Relaxed surfaces of GaAlSe3 (R3m)

Miller indices refer to the conventional cell with roughly a = 3.8 Å, c = 27.9 Å. A slab's termination, or an adsorbate's site, needn't be the most stable one. Unless it was free, the lattice is the bulk crystal's, which may come from another functional.

A (0001) slab (2 Al, 2 Ga and 6 Se atoms), relaxed in r2SCAN+rVV10 with the first 4 atoms held:
10
Lattice="3.7548 0 0 -1.8774 3.2518 0 0 0 29.5063" pbc="T T F"
Al 1.877 1.084 11.94
Se 0 0 13.183
Se 0 2.168 16.324
Ga 1.877 1.084 17.434
Se 0 0 6.941
Ga 0 2.168 8.073
Se 0 2.168 10.402
Se 1.877 1.084 19.762
Al 0 0 21.314
Se 0 2.168 22.527

A (11-20) slab (6 Al, 6 Ga and 18 Se atoms), relaxed in r2SCAN+rVV10 with the first 10 atoms held:
30
Lattice="6.5035 0 0 2.1678 9.3535 0 0 0 23.327" pbc="T T F"
Se 6.504 0.039 10.725
Ga 2.168 1.15 10.725
Se 2.168 3.499 10.725
Al 4.336 5.01 10.725
Se 6.504 6.252 10.725
Se 3.252 0.039 12.602
Ga 5.42 1.15 12.602
Se 5.42 3.499 12.602
Al 7.587 5.01 12.602
Se 3.252 6.252 12.602
Se 3.145 3.314 5.925
Se 6.593 0.664 6.671
Se 6.534 5.726 6.745
Ga 2.141 1.672 7.159
Al 4.547 4.632 7.356
Se 3.234 0.157 8.728
Ga 5.505 1.023 8.723
Al 7.496 5.126 8.832
Se 3.234 6.149 8.751
Se 5.508 3.359 9.157
Se 2.257 3.359 14.17
Al 4.245 5.126 14.495
Se 6.485 0.157 14.599
Ga 2.253 1.023 14.604
Se 6.486 6.149 14.576
Al 1.295 4.632 15.971
Ga 5.392 1.672 16.168
Se 3.283 5.726 16.582
Se 3.342 0.664 16.656
Se 6.397 3.314 17.402

A (11-26) slab (7 Al, 7 Ga and 21 Se atoms), relaxed in r2SCAN+rVV10 with the first 11 atoms held:
35
Lattice="6.5035 0 0 2.1678 10.0791 0 0 0 26.708" pbc="T T F"
Se 2.168 1.848 11.743
Se 5.42 8.017 12.197
Al 4.336 3.25 12.306
Ga 7.587 9.048 12.611
Se 6.504 4.403 12.769
Se 5.42 1.149 13.486
Se 2.168 7.318 13.939
Al 1.084 2.551 14.048
Ga 4.336 8.349 14.353
Se 3.252 3.704 14.511
Se 2.168 0.45 15.228
Se 6.634 0.738 6.921
Se 3.157 3.48 7.18
Ga 2.182 1.49 7.742
Se 5.451 9.592 8.644
Se 6.512 5.446 8.868
Ga 5.571 0.292 8.974
Al 4.543 4.167 9.009
Se 5.524 2.326 10.205
Se 2.214 8.684 10.434
Al 0.964 4.099 10.588
Se 3.225 5.029 10.868
Ga 4.37 9.743 10.865
Al 4.277 1.83 15.746
Se 5.413 6.742 15.861
Se 6.41 3.126 16.212
Ga 7.687 7.546 16.183
Se 7.692 9.874 16.695
Al 0.86 1.472 17.699
Se 2.262 6.374 17.907
Ga 4.282 7.549 17.88
Se 3.16 2.221 18.018
Al 4.458 0.315 18.803
Se 5.253 8.62 19.645
Se 6.392 1.17 19.824

A (10-17) slab (12 Al, 12 Ga and 36 Se atoms), relaxed in r2SCAN+rVV10 with the first 24 atoms held:
60
Lattice="7.5096 0 0 -1.8774 12.044 0 0 0 29.0922" pbc="T T F"
Se 0 5.929 11.879
Se 3.755 5.929 11.879
Ga 1.877 7.475 12.021
Ga 5.632 7.475 12.021
Al 0 1.159 12.957
Al 3.755 1.159 12.957
Se 1.877 2.807 13.016
Se 5.632 2.807 13.016
Se 0 11.347 13.066
Se 3.755 11.347 13.066
Se 1.877 7.978 14.404
Se 5.632 7.978 14.404
Ga 0 9.523 14.546
Ga 3.755 9.523 14.546
Al 1.877 3.208 15.482
Al 5.632 3.208 15.482
Se 0 4.856 15.541
Se 3.755 4.856 15.541
Se 0 1.352 15.592
Se 3.755 1.352 15.592
Se 0 10.026 16.929
Se 3.755 10.026 16.929
Ga 1.877 11.572 17.071
Ga 5.632 11.572 17.071
Ga 0.009 2.14 7.934
Se -0.002 7.349 7.907
Se 3.756 7.336 7.915
Se -0.003 10.694 7.929
Se 3.757 10.679 7.925
Al 1.874 8.987 8.297
Al 5.636 8.995 8.312
Se 1.85 3.998 9.139
Se 5.66 4 9.133
Ga 3.755 5.406 9.361
Ga 0 5.452 9.4
Al 0.032 11.217 10.372
Al 3.723 11.21 10.376
Se -0.002 0.777 10.454
Se 3.756 0.81 10.455
Se 1.876 9.396 10.69
Se 5.633 9.409 10.702
Se 1.884 6.889 17.935
Se 5.627 6.858 17.924
Al 3.743 5.169 17.971
Se 5.63 3.379 18.145
Al -0.015 5.222 18.055
Se 1.846 3.391 18.156
Se 3.743 0.047 19.449
Se -0.003 0.021 19.462
Ga 1.837 1.585 19.722
Ga 5.644 1.573 19.705
Al 2.307 7.489 20.192
Al 5.503 7.017 20.289
Se 3.572 5.413 20.734
Se 4.092 8.864 20.807
Se -0.264 5.407 20.929
Se 0.268 7.735 21.389
Ga 3.694 3.258 21.7
Se 5.827 2.421 21.917
Se 1.754 2.098 22.044
